Relaxed structures: F-43m CuI(100) on P21/c NdSe2(100)

4 cells of CuI(100) on 2 of NdSe2(100), with [01-1] along [010]; the film is strained by −0.7% and −1.1% in the plane and +1.5% along its normal. The learned potential PET-MAD placed the film on the substrate, for up to three pairs of terminations. DFT then relaxed up to 6 Å on each side of the interface, with the rest of the substrate held and the rest of the film rigid, and the same atoms of each slab alone.

The interface (28 Cu, 28 I, 24 Nd and 48 Se atoms), relaxed in r2SCAN+rVV10:
128
Lattice="8.3683 0 0 0 8.4023 0 0 0 57.6" pbc="T T F"
Se 1.005 3.106 6.51
Se 5.189 3.106 6.51
Se 1.088 7.308 6.513
Se 5.273 7.308 6.513
Nd 3.012 1.033 7.385
Nd 7.196 1.033 7.385
Nd 3.265 5.233 7.388
Nd 7.449 5.233 7.388
Se 0.762 0.947 9.724
Se 4.946 0.947 9.724
Se 1.33 5.15 9.724
Se 5.514 5.15 9.724
Se 2.856 3.174 9.756
Se 7.04 3.174 9.756
Se 3.421 7.375 9.755
Se 7.606 7.375 9.755
Nd 0.924 3.096 12.122
Nd 5.108 3.096 12.122
Nd 1.168 7.298 12.122
Nd 5.353 7.298 12.122
Se 3.11 1.014 12.915
Se 7.294 1.014 12.915
Se 3.167 5.215 12.915
Se 7.351 5.215 12.915
Se 1.018 3.115 15.154
Se 5.202 3.115 15.154
Se 1.075 7.316 15.154
Se 5.259 7.316 15.154
Nd 3.016 1.033 15.946
Nd 7.2 1.033 15.946
Nd 3.26 5.234 15.946
Nd 7.445 5.234 15.946
Se 0.757 0.962 18.259
Se 4.941 0.962 18.259
Se 2.849 3.186 18.296
Se 7.033 3.186 18.296
Se 1.335 5.163 18.259
Se 5.519 5.163 18.259
Se 3.427 7.387 18.296
Se 7.611 7.387 18.296
Nd 0.924 3.114 20.608
Nd 5.108 3.114 20.608
Nd 1.168 7.315 20.608
Nd 5.353 7.315 20.608
Se 3.11 1.032 21.401
Se 7.294 1.032 21.401
Se 3.167 5.233 21.401
Se 7.351 5.233 21.401
Se 1.018 3.133 23.64
Se 5.202 3.133 23.64
Se 1.075 7.334 23.64
Se 5.259 7.334 23.64
Nd 3.016 1.051 24.433
Nd 7.2 1.051 24.433
Nd 3.26 5.252 24.433
Nd 7.445 5.252 24.433
Se 4.94 0.976 26.737
Se 1.337 5.176 26.737
Se 0.753 0.979 26.761
Se 2.836 3.197 26.785
Se 7.025 3.205 26.798
Se 5.523 5.18 26.761
Se 3.441 7.398 26.785
Se 7.621 7.406 26.798
Nd 0.907 3.12 29.092
Nd 5.08 3.111 29.081
Nd 1.198 7.312 29.08
Nd 5.371 7.322 29.091
Se 7.209 1.058 29.941
Se 7.437 5.259 29.941
Se 3.176 1.02 29.959
Se 3.101 5.221 29.959
Cu 5.207 1.03 31.396
Cu 1.071 5.231 31.396
I 1.044 3.007 32.648
I 5.228 3.258 32.648
I 5.234 7.207 32.648
I 1.051 7.46 32.648
Cu 3.139 3.131 34.153
Cu 7.322 3.129 34.152
Cu 3.14 7.333 34.153
Cu 7.326 7.331 34.152
I 3.145 1.031 35.67
I 7.316 1.029 35.669
I 3.131 5.232 35.67
I 7.328 5.231 35.669
Cu 1.046 1.031 37.183
Cu 5.23 1.031 37.183
Cu 1.046 5.232 37.183
Cu 5.23 5.232 37.183
I 1.046 3.131 38.702
I 5.23 3.131 38.702
I 1.046 7.333 38.702
I 5.23 7.333 38.702
Cu 3.138 3.131 40.221
Cu 7.322 3.131 40.221
Cu 3.138 7.333 40.221
Cu 7.322 7.333 40.221
I 3.138 1.031 41.739
I 7.322 1.031 41.739
I 3.138 5.232 41.739
I 7.322 5.232 41.739
Cu 1.046 1.031 43.258
Cu 5.23 1.031 43.258
Cu 1.046 5.232 43.258
Cu 5.23 5.232 43.258
I 1.046 3.131 44.776
I 5.23 3.131 44.776
I 1.046 7.333 44.776
I 5.23 7.333 44.776
Cu 3.138 3.131 46.295
Cu 7.322 3.131 46.295
Cu 3.138 7.333 46.295
Cu 7.322 7.333 46.295
I 3.135 1.021 47.832
I 7.32 1.021 47.783
I 3.136 5.222 47.783
I 7.319 5.223 47.832
Cu 1.041 0.982 49.463
Cu 5.234 0.98 49.462
Cu 1.05 5.181 49.462
Cu 5.225 5.183 49.463
Cu 3.133 3.904 50.137
Cu 7.317 8.105 50.137
I 0.915 3.078 50.975
I 5.35 3.08 50.969
I 1.165 7.281 50.969
I 5.099 7.279 50.975

The strained slab of F-43m CuI(100) alone (28 Cu and 28 I atoms), relaxed in r2SCAN+rVV10:
56
Lattice="8.3683 0 0 0 8.4023 0 0 0 32" pbc="T T F"
I 1.101 3.007 6.767
I 5.283 3.257 6.763
I 5.284 7.212 6.766
I 1.098 7.458 6.764
Cu 4.468 1.034 7.594
Cu 0.283 5.233 7.591
Cu 3.193 3.119 8.282
Cu 7.375 3.136 8.277
Cu 3.191 7.336 8.277
Cu 7.376 7.32 8.283
I 7.33 1.03 9.901
I 3.146 5.23 9.901
I 3.144 1.028 9.953
I 7.328 5.23 9.952
Cu 1.045 1.027 11.446
Cu 5.229 1.027 11.446
Cu 1.045 5.228 11.446
Cu 5.229 5.228 11.446
I 1.045 3.128 12.964
I 5.229 3.128 12.964
I 1.045 7.329 12.964
I 5.229 7.329 12.964
Cu 3.137 3.128 14.483
Cu 7.321 3.128 14.483
Cu 3.137 7.329 14.483
Cu 7.321 7.329 14.483
I 3.137 1.027 16.002
I 7.321 1.027 16.002
I 3.137 5.228 16.002
I 7.321 5.228 16.002
Cu 1.045 1.027 17.52
Cu 5.229 1.027 17.52
Cu 1.045 5.228 17.52
Cu 5.229 5.228 17.52
I 1.045 3.128 19.039
I 5.229 3.128 19.039
I 1.045 7.329 19.039
I 5.229 7.329 19.039
Cu 3.137 3.128 20.558
Cu 7.321 3.128 20.558
Cu 3.137 7.329 20.558
Cu 7.321 7.329 20.558
I 7.319 1.017 22.046
I 3.135 5.218 22.046
I 3.134 1.018 22.095
I 7.318 5.219 22.095
Cu 1.039 0.978 23.725
Cu 5.232 0.976 23.725
Cu 1.048 5.177 23.725
Cu 5.223 5.179 23.725
Cu 3.132 3.9 24.4
Cu 7.316 8.101 24.4
I 0.914 3.074 25.237
I 5.348 3.076 25.232
I 1.164 7.277 25.232
I 5.098 7.276 25.237

The interface (28 Cu, 28 I, 24 Nd and 48 Se atoms), relaxed in r2SCAN+rVV10:
128
Lattice="8.3683 0 0 0 8.4023 0 0 0 61.44" pbc="T T F"
Se 1.005 3.106 6.606
Se 5.189 3.106 6.606
Se 1.088 7.308 6.609
Se 5.273 7.308 6.609
Nd 3.012 1.033 7.482
Nd 7.196 1.033 7.482
Nd 3.265 5.233 7.484
Nd 7.449 5.233 7.484
Se 0.762 0.947 9.821
Se 4.946 0.947 9.821
Se 1.33 5.15 9.821
Se 5.514 5.15 9.821
Se 2.856 3.174 9.852
Se 7.04 3.174 9.852
Se 3.421 7.375 9.851
Se 7.606 7.375 9.851
Nd 0.924 3.096 12.218
Nd 5.108 3.096 12.218
Nd 1.168 7.298 12.218
Nd 5.353 7.298 12.218
Se 3.11 1.014 13.011
Se 7.294 1.014 13.011
Se 3.167 5.215 13.011
Se 7.351 5.215 13.011
Se 1.018 3.115 15.25
Se 5.202 3.115 15.25
Se 1.075 7.316 15.25
Se 5.259 7.316 15.25
Nd 3.016 1.033 16.043
Nd 7.2 1.033 16.043
Nd 3.26 5.234 16.043
Nd 7.445 5.234 16.043
Se 0.757 0.962 18.355
Se 4.941 0.962 18.355
Se 2.849 3.186 18.393
Se 7.033 3.186 18.393
Se 1.335 5.163 18.355
Se 5.519 5.163 18.355
Se 3.427 7.387 18.393
Se 7.611 7.387 18.393
Nd 0.924 3.114 20.705
Nd 5.108 3.114 20.705
Nd 1.168 7.315 20.705
Nd 5.353 7.315 20.705
Se 3.11 1.032 21.498
Se 7.294 1.032 21.498
Se 3.167 5.233 21.498
Se 7.351 5.233 21.498
Se 1.018 3.133 23.737
Se 5.202 3.133 23.737
Se 1.075 7.334 23.737
Se 5.259 7.334 23.737
Nd 3.016 1.051 24.53
Nd 7.2 1.051 24.53
Nd 3.26 5.252 24.53
Nd 7.445 5.252 24.53
Se 0.762 0.976 26.843
Se 4.946 0.971 26.843
Se 1.33 5.172 26.843
Se 5.514 5.177 26.843
Se 2.825 3.195 26.886
Se 7.014 3.199 26.881
Se 3.452 7.396 26.886
Se 7.631 7.4 26.881
Nd 0.893 3.096 29.192
Nd 5.072 3.096 29.151
Nd 1.204 7.297 29.151
Nd 5.383 7.296 29.193
Se 3.083 1.039 30.067
Se 7.262 1.054 30.066
Se 3.193 5.239 30.069
Se 7.382 5.256 30.067
I 1.05 3.501 32.945
I 5.217 7.723 32.943
Cu 2.359 2.936 34.965
Cu 8.096 2.944 34.959
Cu 3.907 7.136 34.957
Cu 6.535 7.144 34.955
I 3.121 0.893 36.23
I 7.328 0.902 36.225
I 3.143 5.098 36.228
I 7.304 5.104 36.223
Cu 1.038 0.939 37.767
Cu 5.226 0.957 37.751
Cu 5.226 5.14 37.767
Cu 1.038 5.159 37.751
I 1.04 3.044 39.269
I 5.224 3.044 39.269
I 1.04 7.245 39.269
I 5.224 7.245 39.269
Cu 3.132 3.044 40.787
Cu 7.316 3.044 40.787
Cu 3.132 7.245 40.787
Cu 7.316 7.245 40.787
I 3.132 0.943 42.306
I 7.316 0.943 42.306
I 3.132 5.145 42.306
I 7.316 5.145 42.306
Cu 1.04 0.943 43.825
Cu 5.224 0.943 43.825
Cu 1.04 5.145 43.825
Cu 5.224 5.145 43.825
I 1.04 3.044 45.343
I 5.224 3.044 45.343
I 1.04 7.245 45.343
I 5.224 7.245 45.343
Cu 3.132 3.044 46.862
Cu 7.316 3.044 46.862
Cu 3.132 7.245 46.862
Cu 7.316 7.245 46.862
I 3.132 0.943 48.38
I 7.316 0.943 48.38
I 3.132 5.145 48.38
I 7.316 5.145 48.38
Cu 1.031 0.942 49.906
Cu 5.236 0.943 49.903
Cu 1.052 5.144 49.903
Cu 5.215 5.143 49.906
I 1.037 3.046 51.425
I 5.22 3.042 51.425
I 1.036 7.243 51.425
I 5.221 7.247 51.425
Cu 3.128 2.247 52.685
Cu 7.313 3.834 52.682
Cu 7.312 6.448 52.685
Cu 3.129 8.036 52.682
I 3.115 0.936 54.786
I 7.299 5.137 54.786

The strained slab of F-43m CuI(100) alone (28 Cu and 28 I atoms), relaxed in r2SCAN+rVV10:
56
Lattice="8.3683 0 0 0 8.4023 0 0 0 35.84" pbc="T T F"
I 1.033 3.024 6.976
I 5.217 7.225 6.976
Cu 2.332 3.02 9.077
Cu 8.096 3.023 9.073
Cu 3.912 7.224 9.073
Cu 6.516 7.221 9.077
I 3.123 0.92 10.319
I 7.308 0.921 10.317
I 3.124 5.122 10.317
I 7.308 5.122 10.319
Cu 1.032 0.906 11.849
Cu 5.218 0.925 11.849
Cu 1.034 5.126 11.849
Cu 5.216 5.107 11.849
I 1.029 3.017 13.362
I 5.213 3.017 13.362
I 1.029 7.218 13.362
I 5.213 7.218 13.362
Cu 3.121 3.017 14.881
Cu 7.305 3.017 14.881
Cu 3.121 7.218 14.881
Cu 7.305 7.218 14.881
I 3.121 0.916 16.4
I 7.305 0.916 16.4
I 3.121 5.117 16.4
I 7.305 5.117 16.4
Cu 1.029 0.916 17.918
Cu 5.213 0.916 17.918
Cu 1.029 5.117 17.918
Cu 5.213 5.117 17.918
I 1.029 3.017 19.437
I 5.213 3.017 19.437
I 1.029 7.218 19.437
I 5.213 7.218 19.437
Cu 3.121 3.017 20.955
Cu 7.305 3.017 20.955
Cu 3.121 7.218 20.955
Cu 7.305 7.218 20.955
I 3.121 0.916 22.474
I 7.305 0.916 22.474
I 3.121 5.117 22.474
I 7.305 5.117 22.474
Cu 1.02 0.915 24
Cu 5.225 0.916 23.997
Cu 1.04 5.117 23.997
Cu 5.205 5.116 24
I 1.026 3.019 25.519
I 5.209 3.015 25.519
I 1.025 7.216 25.519
I 5.21 7.22 25.519
Cu 3.117 2.219 26.778
Cu 7.302 3.807 26.776
Cu 7.301 6.42 26.778
Cu 3.118 8.008 26.776
I 3.104 0.909 28.88
I 7.288 5.11 28.88
